Relaxed structures: amorphous SiO2/HfO2 with an oxide layer of 75% Tc and 25% In

Each slab has the added oxide between SiO2 below and HfO2 above. Learned potentials melted, quenched and relaxed it. DFT then relaxed only its middle, for up to 12 steps.

A slab (Hf24In2O120Si24Tc6), relaxed in r2SCAN:
176
Lattice="10.5 0 0 0 10.5 0 0 0 32" pbc="T T F"
O 6.88 1.986 5.489
O 9.453 3.037 5.478
O 0.9 5.006 5.582
O 8.8 5.603 5.703
O 7.811 8.13 5.724
O 8.746 0.333 5.862
O 3.539 5.602 5.88
O 6.226 5.941 5.982
O 4.389 0.881 6.141
Si 8.409 1.913 6.065
Si 9.922 4.499 6.098
O 1.839 7.519 6.093
O 4.967 3.49 6.187
Si 2.026 5.938 6.346
Si 7.684 6.596 6.325
Si 5.539 1.998 6.411
O 10.185 8.838 6.411
O 2.057 10.131 6.393
Si 4.941 5.082 6.498
Si 8.664 9.329 6.472
Si 1.22 8.806 6.835
Si 3.386 0.126 7.182
O 8.416 2.32 7.636
O 10.035 4.465 7.727
O 1.813 5.718 7.947
O 7.998 6.759 7.94
O 3.985 9.291 7.868
O 5.978 1.661 7.957
O 8.048 9.364 7.992
O 4.933 5.23 8.102
O 3.024 1.074 8.426
O 1.68 3.224 8.524
O 1.264 8.725 8.457
Si 0.859 4.606 8.641
O 5.887 7.891 8.651
Si 7.259 2.281 8.751
Si 7.469 8.053 8.792
Si 4.512 8.521 9.169
Si 2.8 2.383 9.309
O 6.758 3.714 9.325
Si 5.268 4.354 9.409
O 4.175 3.178 9.536
O 10.116 10.418 9.646
O 3.578 7.298 9.7
Si 0.717 9.24 9.864
O 7.854 1.409 9.956
O 0.499 4.903 10.19
O 7.777 8.179 10.372
O 4.813 9.435 10.482
Si 9.159 0.772 10.651
O 5.151 5.349 10.671
O 0.072 7.999 10.682
O 2.226 2.037 10.759
O 1.922 9.789 10.801
Si 3.937 6.372 10.999
O 10.088 1.907 11.322
O 2.67 5.52 11.479
Si 1.141 5.051 11.685
O 8.575 10.297 11.791
Si 1.092 2.117 11.896
Si 7.862 8.848 11.862
Si 4.826 8.94 12.041
O 4.415 7.373 12.169
Si 10.475 7.723 12.287
Si 2.048 9.917 12.426
O 1.109 3.633 12.484
O 0.351 6.17 12.546
O 6.383 9.041 12.525
O 8.921 7.956 12.733
O 3.635 9.774 12.801
O 1.484 0.882 12.894
O 1.057 8.735 13.008
O 4.526 7.98 15.153
O 2.014 6.33 15.708
O 6.296 2.012 15.854
O 0.365 3.13 16.224
O 9.832 6.406 16.248
O 4.839 4.225 16.342
O 7.614 4.377 16.437
O 6.79 7.648 16.525
O 0.984 8.694 16.518
Tc 0.901 7.019 16.712
Tc 5.111 7.979 16.716
Tc 6.214 3.393 16.826
O 4.505 9.537 17.346
O 8.79 1.892 17.508
O 4.374 6.696 17.585
Tc 10.153 2.842 17.713
In 8.206 6.167 17.722
O 9.69 4.348 18.424
O 1.341 6.589 18.395
O 5.918 2.764 18.515
O 0.844 1.934 18.672
O 6.601 5.414 18.745
O 9.118 7.64 18.753
O 5.943 8.366 19.044
O 4.006 1.141 19.091
O 3.975 4.298 19.383
O 2.211 9.645 19.398
Hf 4.451 9.548 19.536
Tc 4.426 2.736 19.806
Hf 5.481 6.578 19.83
Hf 1.697 7.715 20.069
O 3.714 7.755 20.063
Hf 1.56 0.829 20.3
O 8.361 2.424 20.515
Hf 8.609 8.444 20.468
O 7.461 10.049 20.658
O 2.923 2.398 20.896
O 10.278 0.412 20.992
O 7.095 7.177 20.951
O 5.576 2.751 21.116
O 0.087 8.293 21.055
O 0.559 2.768 21.406
O 4.929 9.996 21.534
O 1.959 6.436 21.637
Tc 9.343 2.226 21.854
O 5.001 6.154 21.855
O 2.07 10.178 22.012
O 8.73 6.036 22.484
O 8.742 8.912 22.615
Hf 7.036 10.038 22.558
O 8.71 0.889 22.893
O 8.962 3.495 22.854
In 0.102 6.422 22.921
Hf 6.902 6.45 22.862
Hf 0.025 9.897 22.883
Hf 1.943 2.921 22.989
O 3.596 4.173 23.013
Hf 3.4 6.269 23.044
Hf 3.742 10.062 23.146
Hf 5.167 2.946 23.179
O 3.527 1.638 23.322
O 6.135 1.145 23.521
O 3.526 8.155 23.477
O 6.377 8.297 23.541
O 0.811 1.282 23.589
O 6.311 4.603 23.581
O 1.163 4.727 23.576
O 0.833 8.22 23.628
O 4.854 2.956 25.205
O 10.103 2.952 25.196
O 4.854 6.456 25.204
O 10.102 6.455 25.197
O 4.855 9.959 25.204
O 10.104 9.956 25.201
O 2.134 2.958 25.392
O 7.383 2.959 25.398
O 2.133 6.456 25.396
O 7.383 6.46 25.404
O 2.135 9.955 25.395
O 7.384 9.961 25.399
Hf 1.019 1.206 25.677
Hf 6.269 1.209 25.688
Hf 1.021 4.705 25.678
Hf 6.271 4.709 25.689
Hf 1.021 8.206 25.68
Hf 6.272 8.21 25.687
Hf 3.605 2.956 26.787
Hf 8.859 2.956 26.785
Hf 3.607 6.455 26.788
Hf 8.861 6.456 26.788
Hf 3.607 9.956 26.787
Hf 8.858 9.958 26.787
O 2.462 1.209 27.203
O 4.904 1.206 27.164
O 7.713 1.21 27.212
O 10.157 1.207 27.157
O 2.462 4.706 27.209
O 4.905 4.707 27.163
O 7.715 4.707 27.214
O 10.157 4.704 27.153
O 2.463 8.207 27.21
O 4.905 8.206 27.16
O 7.715 8.212 27.214
O 10.157 8.201 27.156

A slab (Hf24In2O120Si24Tc6), relaxed in r2SCAN:
176
Lattice="10.5 0 0 0 10.5 0 0 0 32" pbc="T T F"
O 8.882 0.385 5.214
O 0.942 1.291 5.307
O 3.593 0.827 5.441
O 0.524 9.231 5.437
O 6.196 0.616 5.526
O 0.556 6.672 5.668
Si 10.387 0.167 5.794
O 2.601 3.229 5.949
O 7.774 2.646 6.007
Si 7.65 1.052 6.06
Si 2.325 1.642 6.05
O 9.667 4.363 6.165
O 2.803 8.039 6.173
Si 1.197 8.036 6.289
Si 4.857 0.524 6.425
O 7.023 5.058 6.43
O 5.389 7.23 6.356
Si 0.125 5.529 6.735
Si 8.195 3.984 6.786
O 4.294 5.002 6.761
Si 5.708 5.776 7.018
Si 4.173 8.086 7.034
O 4.696 9.592 7.126
Si 2.924 4.26 7.164
O 10.269 0.291 7.404
O 1.544 5.079 7.395
O 7.701 0.554 7.612
O 2.305 1.253 7.653
O 4.858 1.587 7.683
O 9.619 6.216 7.829
O 0.794 8.129 7.887
O 8.791 8.791 8.309
Si 8.999 10.402 8.314
O 8.339 3.732 8.383
O 3.883 7.493 8.527
Si 3.509 1.893 8.56
O 3.242 3.494 8.569
O 5.988 5.991 8.605
Si 9.894 7.629 8.565
Si 4.986 6.817 9.561
O 8.962 0.606 9.773
Si 8.089 4.214 9.9
O 3.57 1.302 10.03
O 10.249 7.493 10.145
O 8.446 5.758 10.204
O 5.871 7.994 10.179
O 6.563 4.049 10.363
O 4.613 5.768 10.776
O 9.1 3.367 10.885
Si 8.215 0.649 11.23
Si 9.479 6.532 11.181
O 7.172 9.913 11.169
Si 5.831 9.044 11.39
O 4.318 9.655 11.351
Si 3.503 0.568 11.469
Si 5.753 4.844 11.536
O 7.138 1.782 11.767
O 1.923 0.514 11.881
O 10.42 5.376 11.895
O 9.549 0.603 12.179
Si 9.98 3.831 12.159
O 8.685 7.403 12.284
O 6.709 5.773 12.449
O 4.441 1.348 12.516
O 0.586 2.709 12.478
O 5.34 3.659 12.551
O 1.067 8.202 12.62
Si 0.564 1.052 12.656
Si 5.855 2.116 12.754
O 6.127 8.302 12.796
Si 7.257 7.163 13.065
O 9.041 3.928 13.562
O 4.143 6.322 13.814
O 0.668 0.529 14.15
O 6.338 1.723 14.236
Tc 1.22 7.993 14.274
O 1.276 6.345 14.603
O 7.529 7.118 14.628
O 2.661 8.752 14.866
O 10.33 8.665 15.181
Tc 9.125 3.898 15.383
Tc 4.316 5.699 15.363
O 5.852 5.066 15.533
O 3.199 4.409 15.572
O 2.279 1.796 15.821
O 10.495 3.039 15.825
O 7.807 3.039 16.013
In 0.626 0.262 16.107
Hf 6.348 1.049 16.1
O 9.222 5.439 16.059
In 8.415 8.12 16.082
O 4.86 10.293 16.179
O 7.803 10.168 16.349
O 4.92 2.704 16.561
O 4.065 7.004 16.591
Tc 3.257 2.528 17.018
Hf 3.687 8.978 17.013
O 1.738 9.356 17.317
O 6.955 7.003 17.434
O 10.223 0.631 17.861
O 2.485 3.745 17.907
O 9.306 8.557 17.893
O 6.908 1.442 18.055
O 3.346 1.214 18.167
Hf 8.453 10.486 18.401
O 4.168 9.263 18.86
Hf 0.543 8.85 19.043
Tc 6.931 7.46 19.102
O 4.9 3.562 19.227
O 6.875 9.188 19.228
Hf 6.782 2.338 19.949
O 5.598 6.8 19.855
O 1.077 7.213 19.879
Hf 3.698 0.335 20.022
O 8.413 1.196 20.032
O 3.067 5.544 19.963
O 8.343 6.969 19.967
O 7.663 4.089 20.109
O 1.834 9.924 20.227
O 2.696 2.416 20.349
Tc 3.677 4.003 20.375
O 9.625 9.462 20.398
O 5.351 1.134 20.587
Hf 1.566 6.292 21.624
O 10.136 2.738 21.73
O 4.674 4.136 21.741
O 10.111 5.698 21.666
Hf 8.701 4.248 21.777
Hf 9.009 0.664 21.89
O 2.093 4.276 21.863
Hf 8.976 7.614 21.932
O 3.106 0.601 22.105
Hf 1.538 2.292 22.144
O 3.004 7.766 22.087
O 7.484 2.346 22.151
Hf 1.726 9.416 22.212
O 7.613 6.026 22.317
O 7.876 9.427 22.317
O 0.45 0.493 22.488
O 0.402 7.923 22.484
O 5.095 9.438 23.402
O 5.066 5.97 23.479
O 5.012 2.445 23.567
O 8.513 0.782 23.914
O 2.52 2.498 23.924
O 8.491 4.13 23.877
O 8.525 7.672 23.931
Hf 4.164 0.667 23.999
Hf 4.151 4.252 24.044
O 2.604 5.932 23.969
Hf 4.081 7.672 23.959
O 2.64 9.469 24.04
Hf 7.017 2.451 24.264
Hf 7.017 5.955 24.264
Hf 7.017 9.453 24.267
O 6.127 0.702 24.889
O 0.102 2.443 24.921
O 6.129 4.203 24.882
O 0.101 5.948 24.923
O 6.126 7.702 24.891
O 0.101 9.446 24.932
Hf 9.539 0.7 25.637
Hf 9.541 4.201 25.624
Hf 9.539 7.701 25.633
O 3.179 0.699 25.81
O 3.181 4.202 25.809
O 3.183 7.701 25.82
Hf 1.853 2.448 25.857
Hf 1.854 5.949 25.859
Hf 1.854 9.446 25.862
O 8.325 2.45 25.983
O 8.323 5.945 25.979
O 8.322 9.447 25.99
O 0.814 0.701 26.706
O 0.814 4.196 26.697
O 0.813 7.695 26.704

A slab (Hf24In2O120Si24Tc6), relaxed in r2SCAN:
176
Lattice="10.5 0 0 0 10.5 0 0 0 32" pbc="T T F"
O 8.595 2.858 5.449
O 0.786 3.398 5.625
O 10.207 0.818 5.713
O 5.875 2.416 5.77
O 2.65 5.409 5.787
O 3.262 2.797 5.924
O 3.583 8.041 5.997
O 1.741 9.798 5.989
Si 10.053 2.413 6.051
O 4.184 0.282 6.209
Si 2.167 3.931 6.329
Si 7.246 3.088 6.35
O 9.866 8.601 6.407
Si 4.482 1.883 6.454
Si 0.245 10.005 6.523
O 7.181 4.684 6.633
O 5.073 6.066 6.561
Si 3.532 6.531 6.601
O 7.477 7.368 6.599
Si 3.209 9.513 6.585
Si 6.567 6.095 7.136
Si 8.673 8.107 7.431
O 10.048 2.59 7.661
O 7.49 2.323 7.759
O 4.572 2.184 8.044
O 2.063 4.099 7.963
O 2.935 6.519 8.122
O 0.291 10.341 8.114
O 3.147 9.309 8.187
O 8.343 9.506 8.226
Si 8.811 2.454 8.681
O 8.938 7.068 8.7
O 6.499 6.269 8.757
Si 2.335 5.307 9.034
Si 9.527 10.202 9.123
Si 4.879 1.652 9.515
O 4.921 0.035 9.58
O 9.014 1.153 9.605
O 8.801 3.76 9.591
Si 3.698 9.478 9.679
O 0.968 5.708 9.824
Si 7.674 6.806 9.753
O 6.294 2.168 10.107
O 3.397 4.966 10.229
O 4.296 8.169 10.435
O 9.983 9.402 10.417
O 3.739 2.145 10.55
O 7.361 8.219 10.485
O 2.493 10.028 10.618
O 7.817 5.677 10.92
Si 8.567 4.238 11.102
Si 0.557 5.801 11.405
Si 6.771 1.798 11.617
O 7.244 0.244 11.671
O 9.985 4.63 11.784
O 0.002 7.262 11.757
O 7.849 3.011 11.941
Si 3.366 5.149 11.858
Si 10.156 8.823 11.91
Si 7.294 9.118 11.853
Si 4.508 7.958 12.051
Si 3.896 2.185 12.171
Si 2.386 10.049 12.246
O 1.872 5.576 12.3
O 4.367 6.357 12.317
O 5.452 1.874 12.573
O 3.636 3.728 12.599
O 5.947 8.54 12.562
O 0.843 9.681 12.638
O 8.706 8.912 12.651
O 2.887 1.031 12.756
O 3.361 8.857 12.788
O 6.509 4.766 13.968
O 8.746 6.239 14.224
O 7.407 0.726 15.026
Tc 7.823 5.053 14.966
O 8.598 3.284 15.089
Tc 8.228 1.781 16.02
O 3.725 1.681 16.309
O 7.207 5.59 16.428
O 9.663 1.052 16.532
O 10.014 5.142 16.461
O 5.615 8.716 16.476
O 9.185 7.67 17.084
O 7.247 2.19 17.378
O 3.862 4.164 17.354
Tc 10.147 6.402 17.606
Tc 3.426 2.577 17.696
O 1.299 6.962 17.774
O 2.087 10.349 18.047
O 1.737 2.619 18.143
Tc 6.082 8.847 18.079
O 7.212 10.216 18.309
O 6.792 7.417 18.571
In 0.474 0.858 18.716
O 4.477 2.041 19.023
In 1.741 8.643 19.048
O 4.723 9.183 19.099
O 9.643 5.834 19.157
O 9.342 2.084 19.254
O 10.233 9.414 19.31
Hf 7.455 1.419 19.515
O 4.083 6.244 19.494
O 6.547 2.83 20.551
O 6.266 5.139 20.572
O 2.876 8.234 20.699
O 6 0.401 20.931
O 0.717 0.853 20.949
O 3.389 0.549 21.027
O 8.553 0.526 21.01
Tc 4.72 5.79 20.964
O 0.512 7.502 21.007
O 8.479 7.527 21.036
O 0.799 4.092 21.118
O 3.918 4.091 21.122
O 8.751 4.116 21.051
Hf 4.618 2.136 21.211
Hf 9.681 9.184 21.237
O 5.505 7.545 21.267
Hf 9.898 2.453 21.387
Hf 9.779 5.83 21.382
Hf 4.461 9.375 21.364
O 3.175 6.047 22.239
Hf 7.2 4.026 22.385
Hf 1.956 0.638 22.546
Hf 1.91 7.685 22.478
O 3.05 2.373 22.623
Hf 2.141 4.181 22.569
Hf 7.137 7.502 22.591
Hf 7.237 0.526 22.664
O 8.315 2.318 22.746
O 8.272 5.792 22.796
O 8.213 9.271 22.787
O 0.51 9.371 22.84
O 5.775 2.305 22.921
O 5.778 5.675 22.924
O 3.032 9.352 22.882
O 0.606 2.332 23.022
O 0.684 5.866 22.976
O 5.761 9.39 22.985
O 4.117 0.582 24.594
O 9.367 0.587 24.588
O 4.113 4.085 24.591
O 9.361 4.087 24.589
O 4.115 7.585 24.595
O 9.364 7.579 24.591
O 1.392 0.58 24.79
O 6.644 0.582 24.781
O 1.39 4.082 24.794
O 6.64 4.082 24.782
O 1.392 7.575 24.793
O 6.642 7.582 24.782
Hf 0.278 2.331 25.076
Hf 5.526 2.331 25.073
Hf 0.276 5.829 25.081
Hf 5.526 5.831 25.071
Hf 0.279 9.329 25.075
Hf 5.526 9.332 25.076
Hf 2.863 0.579 26.179
Hf 8.113 0.582 26.171
Hf 2.864 4.079 26.18
Hf 8.11 4.081 26.173
Hf 2.864 7.578 26.181
Hf 8.111 7.58 26.174
O 4.157 2.33 26.545
O 9.405 2.333 26.544
O 4.16 5.831 26.548
O 9.405 9.334 26.542
O 1.715 2.33 26.606
O 6.963 2.331 26.599
O 1.717 5.829 26.612
O 6.964 5.832 26.597
O 9.405 5.83 26.553
O 1.715 9.328 26.604
O 4.157 9.334 26.551
O 6.965 9.332 26.599

A slab (Hf24In2O120Si24Tc6), relaxed in r2SCAN:
176
Lattice="10.5 0 0 0 10.5 0 0 0 32" pbc="T T F"
O 2.804 2.815 5.508
O 8.186 3.61 5.489
O 4.209 0.537 5.718
O 5.684 2.677 5.655
O 9.304 6.249 5.745
O 0.268 4.088 5.829
O 7.726 0.898 5.873
O 0.856 7.983 5.93
Si 4.201 2.12 6.081
Si 7.235 2.443 6.163
Si 9.264 4.665 6.162
O 3.549 8.567 6.238
O 8.827 8.846 6.172
O 6.186 9.282 6.151
Si 1.425 3.113 6.399
Si 9.853 7.605 6.481
Si 4.667 9.713 6.539
Si 7.643 9.903 6.564
O 0.707 1.694 6.793
Si 2.077 8.446 6.914
O 1.689 9.894 7.518
O 4.124 2.274 7.686
O 8.797 4.752 7.717
O 7.365 2.613 7.786
O 1.978 3.761 7.784
Si 0.971 0.713 8.076
O 2.145 7.383 8.146
O 10.065 7.369 8.108
O 4.688 10.034 8.128
O 7.71 10.076 8.175
Si 2.926 2.761 8.653
Si 7.881 3.848 8.703
O 10.11 0.345 8.839
O 1.993 1.491 9.083
Si 0.854 7.152 9.111
O 6.551 4.541 9.3
Si 8.698 10.335 9.411
Si 4.771 10.07 9.73
O 3.607 3.582 9.813
O 8.85 3.505 9.947
O 0.955 5.722 9.873
O 6.817 6.892 10.215
O 8.664 8.892 10.18
O 6.123 9.375 10.247
O 4.835 1.094 10.307
O 0.728 8.237 10.341
O 8.153 0.912 10.477
O 3.604 9.303 10.559
Si 6.423 5.402 10.664
Si 7.234 8.345 10.703
Si 3.827 4.1 11.303
O 4.923 5.308 11.258
Si 8.838 3.932 11.517
Si 1.078 5.365 11.471
O 7.53 4.884 11.738
O 2.374 4.498 11.822
Si 4.913 1.411 11.911
O 10.214 4.64 11.913
Si 0.802 8.189 11.981
Si 7.988 1.212 12.063
O 4.454 2.921 12.201
Si 3.479 9.367 12.209
O 1.282 6.696 12.341
O 7.351 8.339 12.329
O 6.425 1.242 12.44
O 8.687 2.614 12.42
O 1.892 9.248 12.502
O 4 0.337 12.691
O 9.942 8.364 12.838
O 8.697 0.085 12.943
O 4.35 8.253 12.974
Si 8.555 9.022 13.296
O 1.785 2.108 13.455
In 5.947 8.158 14.179
O 3.496 4.666 14.372
O 5.886 6.101 14.683
O 7.836 8.741 14.703
Tc 1.035 2.186 14.96
O 0.049 0.838 15.143
O 5.745 3.323 15.114
O 0.092 3.594 15.068
Tc 4.907 4.765 15.261
O 2.358 9.533 15.427
O 9.213 6.199 15.764
O 4.932 8.772 16.028
O 2.284 2.208 16.289
O 1.426 5.774 16.507
Tc 3.387 9.215 16.7
O 8.563 1.504 16.93
O 4.474 5.037 16.95
Tc 10.265 5.93 17.031
O 3.564 0.174 17.632
O 2.749 7.879 17.583
O 6.963 3.4 17.942
O 9.845 4.538 17.969
O 10.277 7.272 18.126
Tc 7.613 1.864 18.244
In 2.854 5.644 18.173
O 7.579 7.323 18.212
O 0.797 0.63 18.341
O 6.361 0.657 18.263
Hf 2.258 1.862 18.295
O 1.842 3.802 18.54
O 4.947 7.301 18.812
Tc 6.485 7.38 19.466
O 8.841 1.781 19.65
O 1.523 5.989 19.829
O 3.79 2.022 19.883
O 3.977 5.226 19.904
O 6.59 9.148 19.93
O 6.675 5.532 19.968
O 3.999 9.476 20.041
Hf 0.446 4.165 20.105
O 1.364 9.074 20.057
O 9.325 9.158 20.106
Hf 0.22 0.236 20.231
O 6.418 2.243 20.204
O 9.524 5.697 20.236
O 1.045 2.187 20.264
Hf 5.287 0.394 20.359
Hf 0.14 7.491 20.405
Hf 5.421 3.952 20.507
O 7.05 7.369 21.387
Hf 7.986 2.145 21.637
Hf 2.639 2.161 21.65
Hf 8.125 5.577 21.626
Hf 2.891 5.835 21.589
Hf 2.821 9.11 21.566
Hf 8.04 9.213 21.621
O 1.706 4.111 21.68
O 1.658 0.362 21.774
O 6.846 0.358 21.764
O 9.434 3.736 21.855
O 6.896 3.961 21.941
O 1.585 7.388 21.879
O 9.39 0.503 21.997
O 4.185 0.565 22.076
O 4.203 3.837 22.073
O 4.134 7.407 22.062
O 9.412 7.461 22.104
O 3.029 2.166 23.713
O 8.28 2.174 23.716
O 3.034 5.672 23.712
O 8.282 5.671 23.718
O 3.032 9.178 23.717
O 8.284 9.171 23.717
O 0.308 2.172 23.913
O 5.558 2.169 23.91
O 0.31 5.67 23.907
O 5.56 5.672 23.914
O 0.31 9.171 23.915
O 5.562 9.172 23.908
Hf 4.443 0.42 24.201
Hf 9.696 0.421 24.201
Hf 4.447 3.92 24.196
Hf 9.694 3.921 24.201
Hf 4.448 7.422 24.198
Hf 9.696 7.42 24.201
Hf 1.781 2.17 25.3
Hf 7.029 2.17 25.301
Hf 1.782 5.669 25.296
Hf 7.032 5.67 25.304
Hf 1.782 9.171 25.302
Hf 7.031 9.171 25.3
O 0.633 0.421 25.728
O 3.075 0.422 25.676
O 5.882 0.42 25.727
O 8.323 0.423 25.672
O 0.635 3.923 25.726
O 3.076 3.92 25.666
O 5.884 3.92 25.725
O 8.325 3.922 25.676
O 0.635 7.418 25.727
O 3.076 7.423 25.668
O 5.885 7.424 25.729
O 8.326 7.421 25.674

A slab (Hf24In2O120Si24Tc6), relaxed in r2SCAN:
176
Lattice="10.5 0 0 0 10.5 0 0 0 32" pbc="T T F"
O 7.322 1.73 5.469
O 6.641 9.567 5.549
O 9.236 10.458 5.578
O 7.495 7.1 5.735
O 0.609 8.67 5.694
O 7.77 4.581 5.787
O 1.306 0.767 5.938
Si 7.697 0.242 6.022
O 10.034 6.24 6.001
O 4.83 7.526 6.137
O 2.22 6.694 6.195
Si 0.179 10.134 6.233
Si 6.352 8.117 6.281
O 3.028 2.708 6.408
Si 7.357 3.101 6.376
Si 8.454 5.959 6.377
O 4.219 4.967 6.497
Si 0.727 7.261 6.495
Si 3.73 6.478 6.761
O 5.844 3.1 6.993
Si 1.938 1.7 7.11
Si 4.263 3.494 7.164
O 8.655 2.882 7.304
O 7.672 0.173 7.656
O 0.671 2.4 7.911
O 6.643 8.289 7.864
O 0.143 10.117 7.863
O 8.443 6.073 8.011
O 0.541 7.594 8.095
O 2.887 0.908 8.196
O 3.634 6.554 8.359
Si 9.725 2.888 8.492
Si 7.491 9.409 8.665
O 3.903 3.24 8.757
Si 0.024 8.908 8.944
O 10.012 4.357 9.127
O 8.91 8.887 9.215
Si 9.131 5.682 9.411
Si 3.462 1.761 9.484
O 9.04 2.015 9.654
O 6.561 9.796 9.881
Si 3.559 6.471 9.988
O 4.825 1.229 10.193
O 10.018 6.853 10.182
O 0.875 9.513 10.183
O 2.139 1.499 10.494
O 2.005 6.391 10.462
O 8.122 5.21 10.581
O 4.293 7.787 10.633
O 4.181 5.149 10.68
Si 5.993 0.356 10.931
Si 1.106 0.372 11.094
Si 8.809 1.813 11.239
Si 0.655 6.5 11.31
O 7.323 1.159 11.465
O 10.158 0.941 11.615
Si 8.85 4.804 12.003
O 10.453 5.228 12.04
O 5.302 9.89 12.045
O 8.822 3.186 12.109
Si 4.834 8.331 12.08
Si 4.211 4.526 12.192
O 3.78 2.979 12.423
O 0.915 7.668 12.43
O 1.816 10.226 12.416
O 5.741 4.785 12.675
O 6.004 7.411 12.692
Si 1.989 8.744 12.994
O 8.099 5.727 13.089
O 3.512 8.291 13.056
O 3.173 5.198 13.284
Si 6.512 6.011 13.393
O 6.625 2.523 14.15
Hf 2.805 3.421 14.22
O 9.182 8.45 14.452
O 1.499 8.851 14.611
O 0.973 3.614 14.908
O 8.751 3.944 15.02
O 6.334 6.052 14.974
O 2.983 1.258 15.071
Tc 0.038 8.104 15.34
Tc 7.615 2.697 15.48
O 0.237 6.399 15.454
O 3.954 3.684 15.71
O 5.58 0.631 15.758
O 8.384 1.227 15.761
Tc 4.011 0.645 16.314
In 5.134 5.169 16.318
Hf 10.428 4.37 16.356
O 3.581 9.497 16.609
O 6.52 3.263 16.807
O 7.66 7.908 16.872
O 10.378 8.764 16.906
O 4.102 6.617 17.262
O 9.068 3.333 17.49
O 9.518 6.044 17.723
O 0.719 1.018 17.829
O 1.155 3.973 17.777
O 3.953 1.464 17.86
O 6.796 5.457 17.931
Tc 7.97 6.745 18.03
Hf 3.921 8.14 18.353
O 5.642 9.109 18.577
Hf 7.587 3.259 18.813
O 2.143 8.864 18.817
Hf 0.467 9.897 18.833
O 6.708 1.488 18.897
Hf 0.697 2.569 19.075
O 9.006 9.923 19.517
O 2.317 6.209 19.571
O 7.926 7.474 19.581
Hf 6.949 10.171 19.622
O 5.389 3.766 19.796
Hf 4.305 2.109 19.89
O 9.262 2.501 19.997
O 2.469 2.583 19.961
O 4.618 7.384 20.245
O 0.784 0.519 20.426
O 7.705 4.586 20.385
O 10.495 7.422 20.402
O 0.345 4.453 20.523
O 5.176 0.441 20.733
Tc 1.083 6.093 20.711
O 7.664 0.489 21.391
O 6.605 8.64 21.487
Hf 9.669 0.472 21.554
Hf 9.104 3.881 21.665
Hf 5.865 4.388 21.696
In 8.518 7.502 21.828
Tc 5.186 7.552 21.868
O 4.623 2.612 22.045
O 6.7 6.31 22.017
O 7.179 2.971 22.232
O 1.772 6.252 22.214
Hf 6.138 1.24 22.306
O 9.386 5.738 22.427
O 4.419 5.904 22.384
O 4.18 8.854 22.454
O 9.418 9.236 22.468
O 9.667 2.197 22.553
O 0.291 0.57 24.147
O 5.541 0.57 24.137
O 0.29 4.068 24.144
O 5.538 4.073 24.137
O 0.292 7.573 24.143
O 5.54 7.569 24.135
O 3.013 0.573 24.329
O 8.266 0.571 24.337
O 3.009 4.071 24.329
O 8.264 4.072 24.337
O 3.014 7.571 24.337
O 8.262 7.574 24.331
Hf 4.129 2.322 24.616
Hf 9.381 2.322 24.628
Hf 4.127 5.82 24.618
Hf 9.377 5.824 24.622
Hf 4.13 9.323 24.616
Hf 9.381 9.321 24.627
Hf 1.548 0.57 25.728
Hf 6.793 0.569 25.723
Hf 1.543 4.069 25.726
Hf 6.79 4.071 25.723
Hf 1.543 7.571 25.727
Hf 6.79 7.57 25.722
O 0.249 2.322 26.104
O 2.693 2.321 26.145
O 5.497 2.323 26.09
O 7.938 2.321 26.149
O 0.245 5.825 26.095
O 2.688 5.817 26.147
O 5.493 5.821 26.094
O 7.935 5.823 26.146
O 0.251 9.32 26.102
O 2.693 9.324 26.146
O 5.497 9.322 26.091
O 7.939 9.319 26.15
